Relaxed structures from a DFT study of one Ag atom on free-standing monolayer 1H-MoS2 with one S vacancy in the upper face, at 6% biaxial tension

They can include metastable forms and reference structures, such as a clean host or a free molecule. Learned potentials proposed many of the starting structures, and made any amorphous part.

A slab (AgMo27S53, net moment 1 μB), relaxed in r2SCAN+rVV10:
81
Lattice="15.1323 8.7367 0 -15.1323 8.7367 0 0 0 17" pbc="T T F"
S -5.051 2.919 6.817
S 1.699 2.915 6.798
S 5.046 2.913 6.83
S -1.7 2.954 6.775
S -10.083 5.824 6.814
S -6.726 5.829 6.814
S -3.37 5.844 6.809
S 0.002 5.83 6.814
S 3.366 5.823 6.82
S 6.722 5.82 6.823
S 10.077 5.818 6.821
S -8.406 8.741 6.82
S -5.049 8.744 6.818
S -1.684 8.741 6.815
S 1.685 8.734 6.814
S 5.048 8.729 6.818
S 8.401 8.734 6.818
S 11.737 8.729 6.794
S -11.759 8.751 6.798
S -6.732 11.649 6.823
S -3.368 11.646 6.818
S 0.002 11.64 6.817
S 3.376 11.634 6.809
S 6.728 11.645 6.815
S -1.706 14.538 6.793
S 1.709 14.524 6.775
S 15.125 8.733 6.899
Mo -1.751 1.045 8.259
Mo 1.728 0.998 8.306
Mo -6.728 3.887 8.315
Mo -3.367 3.907 8.31
Mo 0.001 3.876 8.302
Mo 3.364 3.886 8.328
Mo 6.723 3.882 8.329
Mo -11.775 6.8 8.303
Mo -8.404 6.797 8.316
Mo -5.047 6.803 8.317
Mo -1.685 6.801 8.312
Mo 1.684 6.797 8.316
Mo 5.043 6.792 8.323
Mo 8.401 6.792 8.321
Mo 11.761 6.791 8.314
Mo -10.085 9.707 8.328
Mo -6.729 9.709 8.323
Mo -3.365 9.709 8.319
Mo 0.002 9.703 8.314
Mo 3.368 9.701 8.317
Mo 6.725 9.705 8.319
Mo 10.079 9.71 8.319
Mo -5.05 12.617 8.321
Mo -1.685 12.611 8.318
Mo 1.7 12.604 8.31
Mo 5.047 12.614 8.312
Mo 0.029 15.434 8.257
S -5.045 2.921 9.81
S -1.679 2.922 9.799
S 1.663 2.897 9.81
S 5.044 2.913 9.827
S -10.092 5.827 9.806
S -6.726 5.827 9.818
S -3.367 5.838 9.816
S 0 5.82 9.805
S 3.359 5.829 9.823
S 6.723 5.825 9.827
S 10.085 5.823 9.818
S -11.792 8.729 9.81
S -8.405 8.732 9.823
S -5.045 8.74 9.821
S -1.68 8.737 9.816
S 1.683 8.735 9.817
S 5.046 8.734 9.821
S 8.404 8.736 9.82
S 11.792 8.748 9.793
S -6.727 11.647 9.827
S -3.365 11.647 9.82
S 0.007 11.645 9.81
S 3.372 11.639 9.816
S 6.726 11.65 9.817
S -1.66 14.576 9.793
S 1.69 14.559 9.799
Ag 15.098 8.717 10.225

A slab (AgMo27S53, net moment 1 μB), relaxed in r2SCAN+rVV10:
81
Lattice="15.1323 8.7367 0 -15.1323 8.7367 0 0 0 17" pbc="T T F"
S -1.67 2.93 6.794
S 1.709 2.931 6.794
S -6.702 5.811 6.814
S -3.343 5.817 6.817
S 0.02 5.823 6.821
S 3.383 5.817 6.817
S 6.741 5.811 6.814
S -11.705 8.719 6.776
S -8.367 8.719 6.808
S -5.016 8.723 6.818
S -1.659 8.728 6.823
S 1.698 8.728 6.823
S 5.056 8.724 6.818
S 8.407 8.719 6.809
S 11.744 8.718 6.776
S -10.06 11.638 6.816
S -6.702 11.633 6.814
S -3.34 11.633 6.819
S 0.02 11.634 6.83
S 3.379 11.633 6.819
S 6.741 11.634 6.813
S 10.099 11.638 6.817
S -5.028 14.543 6.814
S -1.656 14.531 6.797
S 1.695 14.531 6.797
S 5.067 14.543 6.814
S -15.112 8.731 6.901
Mo -3.35 3.876 8.318
Mo 0.02 3.879 8.315
Mo 3.389 3.877 8.318
Mo -8.38 6.782 8.312
Mo -5.022 6.783 8.319
Mo -1.661 6.788 8.321
Mo 1.701 6.789 8.321
Mo 5.062 6.783 8.318
Mo 8.42 6.782 8.312
Mo -13.332 9.718 8.259
Mo -10.046 9.686 8.31
Mo -6.698 9.693 8.316
Mo -3.34 9.696 8.323
Mo 0.02 9.696 8.328
Mo 3.38 9.696 8.323
Mo 6.737 9.693 8.316
Mo 10.085 9.686 8.31
Mo 13.372 9.716 8.259
Mo -8.382 12.606 8.314
Mo -5.025 12.603 8.315
Mo -1.664 12.604 8.328
Mo 1.704 12.604 8.328
Mo 5.064 12.603 8.315
Mo 8.421 12.606 8.314
Mo -3.337 15.521 8.302
Mo 0.019 15.464 8.306
Mo 3.376 15.521 8.302
S -1.661 2.873 9.793
S 1.7 2.875 9.794
S -6.707 5.81 9.816
S -3.344 5.814 9.82
S 0.02 5.815 9.818
S 3.384 5.814 9.82
S 6.746 5.81 9.816
S -11.743 8.716 9.8
S -8.374 8.72 9.816
S -5.021 8.722 9.82
S -1.663 8.725 9.826
S 1.702 8.725 9.826
S 5.061 8.723 9.82
S 8.413 8.72 9.816
S 11.783 8.716 9.8
S -10.061 11.632 9.809
S -6.704 11.635 9.817
S -3.349 11.636 9.823
S 0.02 11.635 9.826
S 3.388 11.636 9.823
S 6.743 11.635 9.817
S 10.1 11.632 9.81
S -5.021 14.55 9.805
S -1.658 14.571 9.81
S 1.697 14.572 9.809
S 5.06 14.55 9.805
Ag 0.02 0.019 10.224

A slab (AgMo27S53, net moment 1 μB), relaxed in r2SCAN+rVV10:
81
Lattice="15.1323 8.7367 0 -15.1323 8.7367 0 0 0 17" pbc="T T F"
Ag -0.01 15.641 6.221
S -1.708 2.984 7.731
S 1.698 2.976 7.733
S -11.71 8.728 7.729
S 11.705 8.726 7.731
S -1.772 14.506 7.724
S 1.772 14.496 7.719
S -5.056 2.925 7.771
S 5.051 2.921 7.773
S -10.06 5.821 7.777
S -6.716 5.827 7.771
S -3.369 5.848 7.768
S -0.002 5.835 7.778
S 3.365 5.843 7.768
S 6.712 5.823 7.772
S 10.054 5.819 7.775
S -8.381 8.733 7.765
S -5.044 8.736 7.773
S -1.685 8.735 7.77
S 1.684 8.734 7.769
S 5.043 8.732 7.772
S 8.379 8.733 7.765
S -6.731 11.647 7.772
S -3.385 11.626 7.767
S 0.001 11.63 7.767
S 3.387 11.621 7.765
S 6.728 11.647 7.771
S -0.002 0.045 7.942
Mo -1.812 1.07 9.193
Mo 1.812 1.053 9.203
Mo 0.021 15.382 9.209
Mo -6.728 3.888 9.271
Mo -3.369 3.915 9.268
Mo -0.002 3.891 9.274
Mo 3.365 3.909 9.267
Mo 6.724 3.885 9.273
Mo -11.743 6.799 9.266
Mo -8.386 6.796 9.272
Mo -5.043 6.801 9.276
Mo -1.687 6.806 9.273
Mo 1.684 6.804 9.272
Mo 5.039 6.797 9.276
Mo 8.383 6.793 9.272
Mo 11.73 6.798 9.265
Mo -10.062 9.701 9.26
Mo -6.721 9.708 9.275
Mo -3.367 9.703 9.274
Mo 0.001 9.7 9.265
Mo 3.367 9.699 9.273
Mo 6.718 9.707 9.273
Mo 10.058 9.705 9.259
Mo -5.057 12.613 9.272
Mo -1.7 12.589 9.257
Mo 1.706 12.586 9.257
Mo 5.054 12.611 9.272
S 11.76 8.754 10.745
S -1.684 14.56 10.731
S 1.7 14.555 10.742
S -5.048 2.914 10.762
S -1.685 2.921 10.76
S 1.68 2.913 10.76
S 5.043 2.91 10.763
S -10.072 5.824 10.767
S -6.718 5.824 10.778
S -3.366 5.839 10.779
S -0.001 5.832 10.769
S 3.361 5.835 10.778
S 6.714 5.822 10.779
S 10.066 5.824 10.77
S -11.763 8.741 10.753
S -8.394 8.736 10.774
S -5.044 8.739 10.779
S -1.68 8.74 10.775
S 1.679 8.738 10.775
S 5.043 8.735 10.778
S 8.392 8.737 10.772
S -6.731 11.648 10.777
S -3.37 11.64 10.773
S 0.001 11.642 10.757
S 3.372 11.635 10.773
S 6.728 11.649 10.776

A slab (AgMo27S53, net moment 1 μB), relaxed in r2SCAN+rVV10:
81
Lattice="15.1323 8.7367 0 -15.1323 8.7367 0 0 0 17" pbc="T T F"
Ag 13.58 7.842 6.155
S -5.055 2.93 7.839
S 5.053 2.918 7.833
S -1.702 2.975 7.806
S 1.696 2.976 7.79
S -10.075 5.817 7.843
S -6.722 5.827 7.836
S -3.369 5.847 7.835
S -0.001 5.84 7.842
S 3.367 5.846 7.829
S 6.719 5.824 7.836
S 10.073 5.816 7.846
S -11.707 8.717 7.79
S -8.386 8.731 7.83
S -5.046 8.735 7.837
S -1.682 8.737 7.836
S 1.685 8.739 7.836
S 5.041 8.737 7.837
S 8.379 8.733 7.831
S 11.733 8.717 7.808
S -6.729 11.644 7.836
S -3.38 11.628 7.832
S 0.01 11.631 7.841
S 3.379 11.633 7.836
S 6.725 11.649 7.835
S -1.715 14.54 7.81
S 1.726 14.511 7.809
S -0.013 17.464 8.017
Mo 1.805 1.042 9.243
Mo -1.791 1.081 9.292
Mo -6.73 3.889 9.335
Mo -3.367 3.915 9.338
Mo -0.002 3.895 9.336
Mo 3.366 3.907 9.324
Mo 6.725 3.883 9.335
Mo -11.759 6.788 9.338
Mo -8.394 6.795 9.337
Mo -5.046 6.801 9.341
Mo -1.686 6.807 9.339
Mo 1.686 6.807 9.337
Mo 5.042 6.798 9.338
Mo 8.392 6.793 9.337
Mo 11.745 6.781 9.349
Mo -10.066 9.699 9.324
Mo -6.724 9.705 9.339
Mo -3.367 9.702 9.338
Mo 0.003 9.701 9.337
Mo 3.367 9.704 9.341
Mo 6.718 9.708 9.337
Mo 10.053 9.713 9.32
Mo -5.054 12.609 9.338
Mo -1.695 12.587 9.322
Mo 1.707 12.6 9.34
Mo 5.052 12.611 9.339
Mo 0.042 15.382 9.296
S -1.676 2.939 10.84
S 1.682 2.903 10.81
S 5.041 2.911 10.823
S -10.077 5.822 10.834
S -6.723 5.825 10.842
S -3.368 5.841 10.845
S 0.002 5.835 10.833
S 3.363 5.832 10.838
S 6.718 5.822 10.84
S 10.068 5.814 10.841
S -11.777 8.743 10.81
S -8.4 8.735 10.838
S -5.046 8.738 10.842
S -1.681 8.74 10.842
S 1.683 8.739 10.843
S 5.045 8.735 10.842
S 8.394 8.741 10.836
S 11.757 8.753 10.811
S -6.732 11.645 10.841
S -3.367 11.637 10.837
S -0.002 11.641 10.83
S 3.376 11.636 10.845
S 6.728 11.648 10.841
S 10.081 11.651 10.828
S -1.674 14.542 10.813
S 1.71 14.552 10.843

A slab (AgMo27S53, net moment 1 μB), relaxed in r2SCAN+rVV10:
81
Lattice="15.1323 8.7367 0 -15.1323 8.7367 0 0 0 17" pbc="T T F"
Ag 0 1.77 6.155
S -1.684 2.93 7.809
S 1.682 2.931 7.81
S -6.727 5.803 7.836
S -3.374 5.828 7.832
S -0.001 5.82 7.847
S 3.372 5.828 7.832
S 6.724 5.803 7.836
S -11.706 8.701 7.808
S -8.386 8.708 7.836
S -5.047 8.717 7.837
S -1.685 8.72 7.836
S 1.682 8.72 7.836
S 5.044 8.717 7.837
S 8.384 8.708 7.836
S 11.703 8.701 7.808
S -10.069 11.627 7.84
S -6.727 11.622 7.837
S -3.381 11.612 7.83
S -0.001 11.617 7.833
S 3.378 11.612 7.83
S 6.724 11.622 7.837
S 10.066 11.627 7.84
S -5.059 14.531 7.843
S -1.731 14.495 7.79
S 1.728 14.495 7.79
S 5.057 14.531 7.843
S -0.001 17.468 8.017
Mo -0.001 15.367 9.243
Mo -3.386 3.889 9.321
Mo -0.001 3.889 9.349
Mo 3.383 3.889 9.321
Mo -8.396 6.771 9.339
Mo -5.049 6.779 9.338
Mo -1.688 6.787 9.338
Mo 1.685 6.787 9.338
Mo 5.046 6.779 9.338
Mo 8.393 6.771 9.339
Mo -13.302 9.724 9.294
Mo -10.06 9.673 9.339
Mo -6.722 9.684 9.341
Mo -3.367 9.685 9.339
Mo -0.001 9.685 9.335
Mo 3.365 9.685 9.339
Mo 6.719 9.684 9.341
Mo 10.057 9.673 9.339
Mo 13.299 9.724 9.294
Mo -8.401 12.598 9.336
Mo -5.052 12.587 9.337
Mo -1.702 12.583 9.324
Mo 1.699 12.583 9.324
Mo 5.05 12.587 9.337
Mo 8.398 12.598 9.336
Mo -3.376 15.505 9.337
Mo 3.373 15.505 9.337
S -1.703 2.893 10.812
S 1.7 2.893 10.813
S -6.725 5.8 10.841
S -3.373 5.811 10.837
S -0.001 5.825 10.841
S 3.37 5.811 10.837
S 6.722 5.8 10.842
S -11.75 8.695 10.842
S -8.391 8.709 10.845
S -5.044 8.715 10.842
S -1.684 8.722 10.841
S 1.681 8.722 10.841
S 5.041 8.715 10.843
S 8.388 8.709 10.845
S 11.747 8.695 10.841
S -10.084 11.632 10.829
S -6.728 11.624 10.843
S -3.37 11.622 10.838
S -0.001 11.63 10.824
S 3.367 11.622 10.838
S 6.725 11.625 10.843
S 10.081 11.632 10.829
S -5.053 14.531 10.834
S -1.674 14.543 10.81
S 1.671 14.543 10.81
S 5.05 14.531 10.834

A slab (AgMo27S53, net moment 1 μB), relaxed in r2SCAN+rVV10:
81
Lattice="15.1323 8.7367 0 -15.1323 8.7367 0 0 0 17" pbc="T T F"
Ag -13.589 7.845 6.156
S -5.052 2.915 7.832
S 5.055 2.928 7.838
S -1.695 2.974 7.79
S 1.703 2.974 7.807
S -10.072 5.814 7.845
S -6.718 5.822 7.834
S -3.366 5.844 7.828
S 0.001 5.838 7.841
S 3.369 5.845 7.834
S 6.723 5.825 7.835
S -11.733 8.716 7.808
S -8.379 8.731 7.83
S -5.04 8.734 7.835
S -1.684 8.737 7.835
S 1.683 8.735 7.834
S 5.047 8.733 7.835
S 8.387 8.728 7.828
S 11.708 8.715 7.789
S -6.724 11.647 7.834
S -3.378 11.631 7.834
S -0.009 11.629 7.838
S 3.381 11.625 7.83
S 6.73 11.642 7.834
S -1.725 14.509 7.807
S 1.717 14.538 7.808
S -5.056 14.551 7.841
S -15.119 8.727 8.019
Mo -1.806 1.041 9.244
Mo 1.792 1.08 9.294
Mo -6.725 3.881 9.334
Mo -3.365 3.905 9.323
Mo 0.002 3.893 9.337
Mo 3.368 3.913 9.338
Mo 6.731 3.887 9.334
Mo -11.744 6.779 9.348
Mo -8.391 6.791 9.336
Mo -5.042 6.796 9.337
Mo -1.686 6.805 9.335
Mo 1.687 6.805 9.337
Mo 5.047 6.799 9.339
Mo 8.395 6.793 9.335
Mo -10.052 9.71 9.32
Mo -6.717 9.705 9.336
Mo -3.366 9.702 9.339
Mo -0.002 9.699 9.334
Mo 3.368 9.7 9.336
Mo 6.725 9.703 9.337
Mo 10.067 9.696 9.323
Mo -5.051 12.608 9.337
Mo -1.706 12.598 9.338
Mo 1.696 12.585 9.32
Mo 5.055 12.607 9.336
Mo -0.04 15.379 9.293
Mo -3.372 15.523 9.336
S -5.04 2.909 10.822
S -1.682 2.902 10.81
S 1.677 2.939 10.841
S -10.067 5.811 10.839
S -6.717 5.82 10.839
S -3.363 5.83 10.837
S -0.002 5.834 10.833
S 3.369 5.84 10.844
S 6.724 5.823 10.841
S 10.078 5.82 10.832
S -8.393 8.738 10.835
S -5.043 8.733 10.84
S -1.682 8.737 10.841
S 1.682 8.738 10.84
S 5.046 8.736 10.84
S 8.401 8.732 10.837
S 11.777 8.741 10.81
S -11.755 8.75 10.811
S -10.079 11.649 10.828
S -6.727 11.646 10.84
S -3.375 11.634 10.844
S 0.003 11.639 10.827
S 3.367 11.634 10.835
S 6.733 11.642 10.839
S -1.708 14.55 10.841
S 1.675 14.54 10.811

A slab (AgMo27S53, net moment 1 μB), relaxed in r2SCAN+rVV10:
81
Lattice="15.1323 8.7367 0 -15.1323 8.7367 0 0 0 17" pbc="T T F"
Ag 15.096 8.716 6.775
S -5.045 2.921 7.191
S -1.679 2.922 7.202
S 1.663 2.897 7.189
S 5.044 2.913 7.172
S -10.092 5.827 7.195
S -6.726 5.827 7.183
S -3.367 5.838 7.185
S -0.001 5.821 7.195
S 3.359 5.829 7.176
S 6.723 5.825 7.172
S 10.085 5.823 7.182
S -11.792 8.728 7.189
S -8.405 8.732 7.176
S -5.045 8.74 7.179
S -1.68 8.737 7.184
S 1.683 8.736 7.183
S 5.046 8.735 7.179
S 8.404 8.736 7.18
S 11.793 8.748 7.207
S -6.726 11.647 7.172
S -3.365 11.647 7.18
S 0.007 11.645 7.191
S 3.372 11.639 7.185
S 6.726 11.651 7.184
S -1.66 14.576 7.207
S 1.69 14.559 7.201
Mo -1.752 1.046 8.743
Mo 1.727 0.997 8.692
Mo -6.728 3.888 8.686
Mo -3.367 3.908 8.691
Mo 0.001 3.877 8.697
Mo 3.364 3.886 8.671
Mo 6.723 3.882 8.67
Mo -11.775 6.8 8.697
Mo -8.404 6.797 8.684
Mo -5.047 6.803 8.683
Mo -1.685 6.801 8.688
Mo 1.684 6.798 8.684
Mo 5.043 6.792 8.676
Mo 8.401 6.792 8.678
Mo 11.761 6.791 8.686
Mo -10.085 9.707 8.671
Mo -6.729 9.709 8.676
Mo -3.365 9.709 8.681
Mo 0.002 9.703 8.686
Mo 3.368 9.701 8.683
Mo 6.725 9.705 8.681
Mo 10.079 9.71 8.682
Mo -5.05 12.617 8.679
Mo -1.684 12.611 8.682
Mo 1.7 12.604 8.691
Mo 5.047 12.614 8.688
Mo 0.03 15.435 8.742
S 15.126 8.733 10.1
S -5.051 2.919 10.184
S 1.699 2.915 10.201
S 5.045 2.913 10.168
S -1.699 2.955 10.225
S -10.082 5.824 10.186
S -6.726 5.829 10.186
S -3.37 5.844 10.192
S 0.002 5.83 10.186
S 3.367 5.823 10.179
S 6.722 5.819 10.176
S 10.077 5.818 10.178
S -8.407 8.742 10.179
S -5.049 8.744 10.182
S -1.684 8.741 10.186
S 1.685 8.734 10.186
S 5.048 8.729 10.182
S 8.401 8.734 10.182
S 11.737 8.728 10.207
S -11.759 8.751 10.201
S -6.732 11.649 10.176
S -3.368 11.646 10.182
S 0.002 11.64 10.184
S 3.376 11.634 10.192
S 6.728 11.645 10.186
S -1.705 14.538 10.207
S 1.709 14.525 10.225

A slab (AgMo27S53, net moment 1 μB), relaxed in r2SCAN+rVV10:
81
Lattice="15.1323 8.7367 0 -15.1323 8.7367 0 0 0 17" pbc="T T F"
Ag 0.014 0.039 6.775
S -5.038 2.916 7.191
S -1.667 2.895 7.206
S 1.695 2.895 7.206
S -10.078 5.834 7.196
S -6.713 5.831 7.185
S -3.35 5.835 7.181
S 0.014 5.836 7.183
S 3.378 5.835 7.181
S 6.74 5.831 7.185
S 10.105 5.834 7.196
S -11.749 8.737 7.201
S -8.38 8.741 7.186
S -5.027 8.743 7.181
S -1.669 8.746 7.175
S 1.696 8.746 7.175
S 5.055 8.744 7.181
S 8.407 8.741 7.185
S 11.776 8.736 7.2
S -10.067 11.653 7.191
S -6.71 11.656 7.184
S -3.355 11.657 7.178
S 0.014 11.656 7.175
S 3.382 11.657 7.179
S 6.737 11.656 7.184
S -1.665 14.592 7.19
S 1.691 14.592 7.191
Mo -6.717 3.89 8.687
Mo -3.356 3.897 8.682
Mo 0.014 3.9 8.685
Mo 3.383 3.897 8.683
Mo -11.762 6.805 8.699
Mo -8.386 6.803 8.689
Mo -5.028 6.803 8.682
Mo -1.667 6.809 8.68
Mo 1.695 6.809 8.68
Mo 5.056 6.804 8.683
Mo 8.414 6.803 8.689
Mo 11.79 6.805 8.698
Mo -13.338 9.738 8.741
Mo -10.052 9.707 8.691
Mo -6.704 9.713 8.685
Mo -3.346 9.717 8.678
Mo 0.014 9.717 8.673
Mo 3.374 9.717 8.678
Mo 6.731 9.714 8.685
Mo 10.079 9.707 8.69
Mo 13.366 9.737 8.74
Mo -8.388 12.627 8.687
Mo -5.031 12.623 8.686
Mo -1.67 12.625 8.673
Mo 1.697 12.625 8.673
Mo 5.058 12.624 8.686
Mo 0.013 15.484 8.694
S 0.014 0.015 10.099
S -5.039 2.922 10.184
S -1.676 2.951 10.205
S 1.703 2.952 10.206
S -10.071 5.827 10.187
S -6.707 5.831 10.187
S -3.349 5.838 10.183
S 0.014 5.843 10.179
S 3.376 5.838 10.183
S 6.735 5.832 10.187
S -11.711 8.739 10.225
S -8.373 8.74 10.193
S -5.022 8.744 10.183
S -1.665 8.749 10.178
S 1.692 8.749 10.178
S 5.05 8.745 10.183
S 8.401 8.741 10.192
S 11.739 8.74 10.224
S -10.066 11.659 10.185
S -6.708 11.654 10.188
S -3.346 11.654 10.182
S 0.014 11.655 10.171
S 3.373 11.654 10.182
S 6.735 11.655 10.187
S -5.034 14.564 10.187
S -1.662 14.552 10.203
S 1.688 14.552 10.203

A slab (AgMo27S53, net moment 1 μB), relaxed in r2SCAN+rVV10:
81
Lattice="15.1323 8.7367 0 -15.1323 8.7367 0 0 0 17" pbc="T T F"
Ag -15.12 8.728 6.776
S -5.061 2.922 7.173
S -1.68 2.906 7.19
S 1.662 2.93 7.2
S 5.028 2.929 7.19
S -10.101 5.831 7.183
S -6.74 5.834 7.173
S -3.376 5.838 7.176
S -0.016 5.829 7.194
S 3.35 5.846 7.184
S 6.71 5.835 7.182
S 10.076 5.835 7.194
S -8.42 8.745 7.18
S -5.063 8.743 7.179
S -1.7 8.744 7.182
S 1.664 8.746 7.183
S 5.028 8.749 7.179
S 8.388 8.741 7.176
S 11.776 8.737 7.19
S -11.808 8.757 7.207
S -3.389 11.648 7.184
S -6.743 11.659 7.183
S -0.023 11.653 7.19
S 3.348 11.656 7.18
S 6.71 11.656 7.173
S -1.707 14.568 7.2
S 1.644 14.584 7.207
Mo -1.745 1.007 8.693
Mo 1.735 1.054 8.741
Mo -6.74 3.891 8.671
Mo -3.38 3.895 8.671
Mo -0.018 3.885 8.697
Mo 3.351 3.916 8.69
Mo 6.712 3.896 8.685
Mo -11.778 6.799 8.686
Mo -8.418 6.8 8.679
Mo -5.06 6.801 8.676
Mo -1.701 6.806 8.683
Mo 1.669 6.81 8.687
Mo 5.03 6.811 8.683
Mo 8.387 6.805 8.683
Mo 11.759 6.809 8.697
Mo -10.095 9.718 8.682
Mo -6.742 9.714 8.681
Mo -3.384 9.71 8.683
Mo -0.019 9.712 8.685
Mo 3.348 9.717 8.681
Mo 6.712 9.717 8.676
Mo 10.068 9.715 8.671
Mo -5.064 12.622 8.687
Mo -1.716 12.613 8.69
Mo 1.668 12.619 8.682
Mo 5.034 12.625 8.679
Mo -0.046 15.443 8.742
S -0.01 0.005 10.1
S -5.062 2.922 10.169
S -1.715 2.924 10.202
S 5.034 2.928 10.183
S 1.683 2.963 10.224
S -10.094 5.827 10.179
S -6.739 5.828 10.177
S -3.383 5.832 10.179
S -0.019 5.838 10.185
S 6.709 5.838 10.185
S 10.066 5.833 10.185
S 3.353 5.852 10.19
S -11.754 8.737 10.206
S -8.417 8.743 10.182
S -5.064 8.738 10.181
S -1.701 8.743 10.185
S 1.667 8.749 10.185
S 8.389 8.749 10.179
S 5.032 8.752 10.181
S 11.741 8.759 10.202
S -3.393 11.643 10.191
S -0.019 11.649 10.183
S -6.744 11.654 10.185
S 3.352 11.654 10.182
S 6.715 11.658 10.177
S -1.725 14.533 10.224
S 1.689 14.547 10.206
